Relaxed surfaces of HfW2O6 (P21/c)

Miller indices refer to the conventional cell with roughly a = 7.6 Å, b = 4.9 Å, c = 5.7 Å, beta = 98.6°. A slab's termination, or an adsorbate's site, needn't be the most stable one. Unless it was free, the lattice is the bulk crystal's, which may come from another functional.

A (11-1) slab with C added as an adsorbate (CHf6O36W12), relaxed in RPBE with the first 36 atoms held:
55
Lattice="7.6181 0 0 3.535 8.1583 0 0 0 25.1804" pbc="T T F"
O 6.332 5.403 6.352
O 5.097 2.918 6.524
O 7.07 8.136 6.543
O 6.325 0.478 7.536
Hf 4.357 1.454 7.625
O 2.341 2.388 7.638
O 4.65 7.551 7.68
W 5.659 4.295 7.812
W 6.53 6.736 7.78
O 7.578 3.442 7.858
O 3.799 4.897 7.854
O 8.442 6.089 7.865
W 10.393 6.649 7.87
Hf 8.127 1.415 7.976
W 9.437 4.345 8.025
O 5.057 2.785 9.208
O 7.172 8.139 9.237
O 6.167 5.534 9.409
O 10.531 6.798 9.749
O 8.092 1.375 9.942
O 1.911 4.285 9.951
O 5.596 0.748 11.256
O 3.049 1.912 11.289
Hf 4.981 2.793 11.34
Hf 8.79 2.793 11.34
O 8.23 6.292 11.349
O 5.268 7.452 11.332
W 7.219 8.041 11.255
W 10.987 8.046 11.311
O 6.914 3.674 11.392
O 4.367 4.838 11.425
W 2.511 5.698 11.369
W 6.279 5.703 11.425
O 8.052 1.301 12.729
O 1.871 4.211 12.738
O 10.585 6.947 12.931
O 3.731 0.082 13.259
O 6.372 5.528 13.414
O 4.821 2.85 13.459
O 5.071 7.568 14.543
O 6.071 0.692 14.575
Hf 9.415 4.201 14.707
W 4.328 1.323 14.817
O 2.358 2.203 14.845
W 8.136 1.269 14.856
W 6.862 7.007 14.855
O 7.582 3.249 15.015
Hf 5.587 4.147 15.02
O 8.825 6.211 15.031
W 10.688 7.101 14.987
O 3.627 5.106 15.159
O 4.917 2.621 16.104
O 6.437 5.633 16.094
O 3.466 0.252 16.188
C 7.673 0.202 16.388

A (11-1) slab with H2O added as an adsorbate (H2Hf6O37W12), relaxed in RPBE with the first 36 atoms held:
57
Lattice="7.6181 0 0 3.535 8.1583 0 0 0 25.1804" pbc="T T F"
O 6.332 5.403 6.352
O 5.097 2.918 6.524
O 7.07 8.136 6.543
O 6.325 0.478 7.536
Hf 4.357 1.454 7.625
O 2.341 2.388 7.638
O 4.65 7.551 7.68
W 5.659 4.295 7.812
W 6.53 6.736 7.78
O 7.578 3.442 7.858
O 3.799 4.897 7.854
O 8.442 6.089 7.865
W 10.393 6.649 7.87
Hf 8.127 1.415 7.976
W 9.437 4.345 8.025
O 5.057 2.785 9.208
O 7.172 8.139 9.237
O 6.167 5.534 9.409
O 10.531 6.798 9.749
O 8.092 1.375 9.942
O 1.911 4.285 9.951
O 5.596 0.748 11.256
O 3.049 1.912 11.289
Hf 4.981 2.793 11.34
Hf 8.79 2.793 11.34
O 8.23 6.292 11.349
O 5.268 7.452 11.332
W 7.219 8.041 11.255
W 10.987 8.046 11.311
O 6.914 3.674 11.392
O 4.367 4.838 11.425
W 2.511 5.698 11.369
W 6.279 5.703 11.425
O 8.052 1.301 12.729
O 1.871 4.211 12.738
O 10.585 6.947 12.931
O 3.83 0.029 13.263
O 6.343 5.605 13.445
O 4.924 2.762 13.472
W 0.532 1.194 14.739
O 2.415 2.134 14.706
Hf 1.83 4.138 14.696
O 5.051 7.608 14.729
W 3.096 7.059 14.794
O 6.167 0.655 14.912
W 4.299 1.284 14.855
W 6.956 6.995 14.891
O 7.615 3.202 14.995
Hf 5.625 4.111 15.049
O 8.841 6.177 15.036
O 3.64 5.087 15.135
O 6.4 5.603 16.143
O 4.85 2.661 16.154
O 3.505 0.214 16.337
H 2.128 0.81 16.877
O 1.179 1.225 16.909
H 0.675 0.757 17.593
